Relaxed surfaces of Fe3PtN (Pm-3m)

Miller indices refer to the conventional cell with roughly a = 3.8 Å. A slab's termination, or an adsorbate's site, needn't be the most stable one. Unless it was free, the lattice is the bulk crystal's, which may come from another functional.

A (111) slab (24 Fe, 8 N and 8 Pt atoms, net moment 75.3 μB), relaxed in r2SCAN:
40
Lattice="5.4398 0 0 0 9.422 0 0 0 23.1032" pbc="T T F"
N 0 0.018 7.123
Fe 1.333 0.814 8.083
Fe 4.107 0.814 8.083
Fe 2.72 3.24 8.178
Fe 0 7.956 8.177
Pt 0 3.179 8.324
Fe 1.458 5.428 8.311
Fe 3.982 5.428 8.311
Pt 2.72 7.831 8.322
N 2.72 1.568 9.198
N 0 6.32 9.242
Pt 0 0.012 10.418
Fe 2.72 0.053 10.415
Fe 1.385 2.325 10.443
Fe 4.055 2.325 10.443
Fe 1.347 7.071 10.437
Fe 4.093 7.071 10.437
Fe 0 4.721 10.46
Pt 2.72 4.685 10.468
N 2.72 7.885 11.535
N 0 3.107 11.568
Pt 0 6.307 12.635
Fe 2.72 6.271 12.644
Fe 0 1.518 12.688
Pt 2.72 1.558 12.685
Fe 1.373 3.921 12.667
Fe 4.067 3.921 12.667
Fe 1.335 8.667 12.66
Fe 4.104 8.667 12.66
N 0 0.002 13.905
N 2.72 4.673 13.861
Pt 0 3.162 14.781
Fe 1.262 5.565 14.792
Fe 4.177 5.565 14.792
Pt 2.72 7.813 14.779
Fe 2.72 3.037 14.926
Fe 0 7.752 14.925
Fe 1.387 0.756 15.02
Fe 4.053 0.756 15.02
N 2.72 1.553 15.981

A (111) slab with O added as an adsorbate (48 Fe, 16 N, 1 O and 16 Pt atoms, net moment 150.1 μB), relaxed in r2SCAN with the first 42 atoms held:
81
Lattice="5.4398 9.422 0 -5.4398 9.422 0 0 0 23.1032" pbc="T T F"
N 0 0.018 5.873
N 0 9.44 5.873
Fe -4.107 10.236 6.833
Fe -1.333 10.236 6.833
Fe 1.333 10.236 6.833
Fe 4.107 10.236 6.833
Fe 0 7.956 6.927
Fe -2.72 12.662 6.928
Fe 2.72 12.662 6.928
Fe 0 17.378 6.927
Pt 0 3.179 7.074
Fe -1.458 5.428 7.061
Fe 1.458 5.428 7.061
Pt -2.72 7.831 7.072
Pt 2.72 7.831 7.072
Pt 0 12.601 7.074
Fe -1.458 14.85 7.061
Fe 1.458 14.85 7.061
N -2.72 10.99 7.948
N 2.72 10.99 7.948
N 0 6.32 7.992
N 0 15.742 7.992
Pt 0 0.012 9.168
Fe 0 4.721 9.21
Fe -1.347 7.071 9.187
Fe 1.347 7.071 9.187
Pt 0 9.434 9.168
Fe -2.72 9.475 9.165
Fe 2.72 9.475 9.165
Fe -4.055 11.747 9.193
Fe -1.385 11.747 9.193
Fe 1.385 11.747 9.193
Fe 4.055 11.747 9.193
Pt -2.72 14.107 9.218
Fe 0 14.143 9.21
Pt 2.72 14.107 9.218
Fe -1.347 16.493 9.187
Fe 1.347 16.493 9.187
N 0 3.107 10.318
N -2.72 7.885 10.285
N 2.72 7.885 10.285
N 0 12.529 10.318
Fe 0 1.507 11.432
Fe -1.345 3.935 11.413
Fe 1.345 3.935 11.413
Fe -2.696 6.287 11.388
Pt 0 6.3 11.44
Fe 2.696 6.287 11.388
Fe -4.117 8.674 11.404
Fe -1.338 8.655 11.413
Fe 1.338 8.655 11.413
Fe 4.117 8.674 11.404
Fe 0 10.939 11.434
Pt -2.72 10.986 11.448
Pt 2.72 10.986 11.448
Fe -1.396 13.348 11.411
Fe 1.396 13.348 11.411
Pt 0 15.722 11.38
N -2.667 4.712 12.591
N 2.667 4.712 12.591
N 0 0.01 12.676
N 0 9.409 12.651
Pt 0 3.096 13.515
Pt -2.748 7.857 13.518
Pt 2.748 7.857 13.518
Pt 0 12.627 13.516
Fe -1.3 15.004 13.532
Fe 1.3 15.004 13.532
Fe 0 17.146 13.649
Fe -1.341 5.499 13.719
Fe 1.341 5.499 13.719
Fe 0 7.846 13.75
Fe -2.731 12.541 13.717
Fe 2.731 12.541 13.717
Fe -4.017 10.215 13.75
Fe -1.367 10.228 13.762
Fe 1.367 10.228 13.762
Fe 4.017 10.215 13.75
N -2.699 11.022 14.725
N 2.699 11.022 14.725
O 0 6.279 14.757

A (111) slab (48 Fe, 16 N and 16 Pt atoms, net moment 150.5 μB), relaxed in r2SCAN with the first 42 atoms held:
80
Lattice="5.4398 9.422 0 -5.4398 9.422 0 0 0 23.1032" pbc="T T F"
N 0 0.018 5.873
N 0 9.44 5.873
Fe -4.107 10.236 6.833
Fe -1.333 10.236 6.833
Fe 1.333 10.236 6.833
Fe 4.107 10.236 6.833
Fe 0 7.956 6.927
Fe -2.72 12.662 6.928
Fe 2.72 12.662 6.928
Fe 0 17.378 6.927
Pt 0 3.179 7.074
Fe -1.458 5.428 7.061
Fe 1.458 5.428 7.061
Pt -2.72 7.831 7.072
Pt 2.72 7.831 7.072
Pt 0 12.601 7.074
Fe -1.458 14.85 7.061
Fe 1.458 14.85 7.061
N -2.72 10.99 7.948
N 2.72 10.99 7.948
N 0 6.32 7.992
N 0 15.742 7.992
Pt 0 0.012 9.168
Fe 0 4.721 9.21
Fe -1.347 7.071 9.187
Fe 1.347 7.071 9.187
Pt 0 9.434 9.168
Fe -2.72 9.475 9.165
Fe 2.72 9.475 9.165
Fe -4.055 11.747 9.193
Fe -1.385 11.747 9.193
Fe 1.385 11.747 9.193
Fe 4.055 11.747 9.193
Pt -2.72 14.107 9.218
Fe 0 14.143 9.21
Pt 2.72 14.107 9.218
Fe -1.347 16.493 9.187
Fe 1.347 16.493 9.187
N 0 3.107 10.318
N -2.72 7.885 10.285
N 2.72 7.885 10.285
N 0 12.529 10.318
Fe 0 1.506 11.434
Fe -1.369 3.922 11.415
Fe 1.369 3.922 11.415
Fe -2.716 6.273 11.393
Pt 0 6.312 11.388
Fe 2.716 6.273 11.393
Fe -4.104 8.656 11.415
Fe -1.334 8.68 11.408
Fe 1.334 8.68 11.408
Fe 4.104 8.656 11.415
Fe 0 10.95 11.444
Pt -2.724 10.98 11.439
Pt 2.724 10.98 11.439
Fe -1.377 13.338 11.416
Fe 1.377 13.338 11.416
Pt 0 15.723 11.381
N -2.726 14.097 12.607
N 2.726 14.097 12.607
N 0 9.442 12.662
N 0 18.832 12.657
Pt 0 3.134 13.528
Pt -2.701 7.818 13.531
Pt 2.701 7.818 13.531
Pt 0 12.62 13.533
Fe -1.285 15.012 13.527
Fe 1.285 15.012 13.527
Fe -1.246 5.544 13.556
Fe 1.246 5.544 13.556
Fe 0 7.758 13.656
Fe -2.733 12.471 13.685
Fe 2.733 12.471 13.685
Fe 0 17.168 13.696
Fe -4.045 10.163 13.767
Fe -1.385 10.204 13.772
Fe 1.385 10.204 13.772
Fe 4.045 10.163 13.767
N -2.727 10.984 14.732
N 2.727 10.984 14.732
